Relaxed surfaces of TiP2 (Pnma)

Miller indices refer to the conventional cell with roughly a = 6.2 Å, b = 3.3 Å, c = 8.3 Å. A slab's termination, or an adsorbate's site, needn't be the most stable one. Unless it was free, the lattice is the bulk crystal's, which may come from another functional.

A (210) slab (32 P and 16 Ti atoms), relaxed in RPBE:
48
Lattice="8.3305 0 0 0 9.173 0 0 0 22.5539" pbc="T T F"
Ti 5.531 2.476 7.682
P 3.849 4.327 7.716
Ti 6.965 7.063 7.682
P 0.316 8.914 7.716
P 8.017 1.891 7.78
P 7.131 4.481 7.756
P 4.478 6.478 7.78
P 5.365 9.068 7.756
P 3.032 1.841 7.99
P 1.133 6.428 7.99
Ti 1.399 3.834 8.408
Ti 2.766 8.42 8.408
Ti 6.964 0.373 9.73
Ti 5.532 4.96 9.73
P 0.338 2.214 10.063
P 5.315 2.351 10.108
P 7.954 4.462 10.127
P 3.827 6.801 10.063
P 7.181 6.937 10.108
P 4.542 9.049 10.127
P 3.016 4.333 10.24
P 1.149 8.92 10.24
Ti 2.812 1.721 10.577
Ti 1.353 6.307 10.577
Ti 6.977 2.866 11.977
Ti 5.519 7.452 11.977
P 7.181 0.253 12.313
P 5.314 4.84 12.313
P 3.788 0.124 12.427
P 1.15 2.235 12.446
P 0.377 4.711 12.427
P 3.016 6.822 12.446
P 4.503 2.372 12.491
P 7.993 6.959 12.491
Ti 2.799 4.213 12.824
Ti 1.366 8.8 12.824
Ti 5.564 0.753 14.146
Ti 6.931 5.339 14.146
P 7.197 2.745 14.564
P 5.298 7.332 14.564
P 2.966 0.105 14.798
P 8.015 0.259 14.838
P 3.852 2.695 14.774
P 1.199 4.692 14.798
P 4.481 4.846 14.838
P 0.313 7.282 14.774
Ti 1.366 2.11 14.872
Ti 2.799 6.697 14.872

A (210) slab with H added as an adsorbate (1 H, 32 P and 16 Ti atoms), relaxed in RPBE with the first 24 atoms held:
49
Lattice="8.3305 0 0 0 9.173 0 0 0 22.5539" pbc="T T F"
Ti 5.531 2.476 6.432
Ti 6.965 7.063 6.432
P 8.017 1.891 6.53
P 3.849 4.327 6.466
P 7.131 4.481 6.506
P 4.478 6.478 6.53
P 0.316 8.914 6.466
P 5.365 9.068 6.506
P 3.032 1.841 6.74
P 1.133 6.428 6.74
Ti 1.399 3.834 7.158
Ti 2.766 8.42 7.158
Ti 6.964 0.373 8.48
Ti 5.532 4.96 8.48
P 0.338 2.214 8.813
P 3.827 6.801 8.813
P 5.315 2.351 8.858
P 7.954 4.462 8.877
P 7.181 6.937 8.858
P 4.542 9.049 8.877
P 3.016 4.333 8.99
P 1.149 8.92 8.99
Ti 2.812 1.721 9.327
Ti 1.353 6.307 9.327
Ti 6.985 2.852 10.731
Ti 5.522 7.441 10.725
P 7.174 0.248 11.007
P 5.333 4.834 11.057
P 3.79 0.123 11.167
P 1.17 2.244 11.198
P 4.507 2.375 11.237
P 0.384 4.699 11.178
P 3.023 6.816 11.199
P 8.003 6.96 11.259
Ti 2.813 4.221 11.575
Ti 1.375 8.804 11.597
Ti 5.56 0.746 12.893
Ti 6.942 5.335 12.902
P 7.21 2.711 13.341
P 5.314 7.334 13.323
P 3.002 0.101 13.544
P 7.998 0.261 13.497
P 3.866 2.7 13.526
P 0.341 7.228 13.546
Ti 1.385 2.116 13.614
P 1.213 4.695 13.554
P 4.499 4.838 13.597
Ti 2.826 6.691 13.624
H 0.361 0.638 14.789

A (210) slab with OH added as an adsorbate (1 H, 1 O, 32 P and 16 Ti atoms), relaxed in RPBE with the first 24 atoms held:
50
Lattice="8.3305 0 0 0 9.173 0 0 0 22.5539" pbc="T T F"
Ti 5.531 2.476 6.432
Ti 6.965 7.063 6.432
P 8.017 1.891 6.53
P 3.849 4.327 6.466
P 7.131 4.481 6.506
P 4.478 6.478 6.53
P 0.316 8.914 6.466
P 5.365 9.068 6.506
P 3.032 1.841 6.74
P 1.133 6.428 6.74
Ti 1.399 3.834 7.158
Ti 2.766 8.42 7.158
Ti 6.964 0.373 8.48
Ti 5.532 4.96 8.48
P 0.338 2.214 8.813
P 3.827 6.801 8.813
P 5.315 2.351 8.858
P 7.954 4.462 8.877
P 7.181 6.937 8.858
P 4.542 9.049 8.877
P 3.016 4.333 8.99
P 1.149 8.92 8.99
Ti 2.812 1.721 9.327
Ti 1.353 6.307 9.327
Ti 6.982 2.874 10.736
Ti 5.539 7.463 10.721
P 7.206 0.263 11.049
P 5.333 4.868 11.118
P 3.804 0.115 11.185
P 1.146 2.24 11.198
P 4.504 2.362 11.224
P 0.388 4.715 11.187
P 3.045 6.831 11.203
P 8.021 6.972 11.243
Ti 2.797 4.222 11.549
Ti 1.386 8.804 11.575
Ti 5.599 0.751 12.887
Ti 6.976 5.372 12.913
P 7.233 2.746 13.317
P 5.348 7.382 13.293
P 4.522 4.827 13.425
P 3.011 0.138 13.499
P 3.883 2.685 13.514
P 1.202 4.676 13.515
P 0.323 7.293 13.497
P 8.044 0.265 13.634
Ti 1.395 2.119 13.63
Ti 2.83 6.705 13.899
O 2.881 6.75 15.704
H 2.922 6.933 16.649
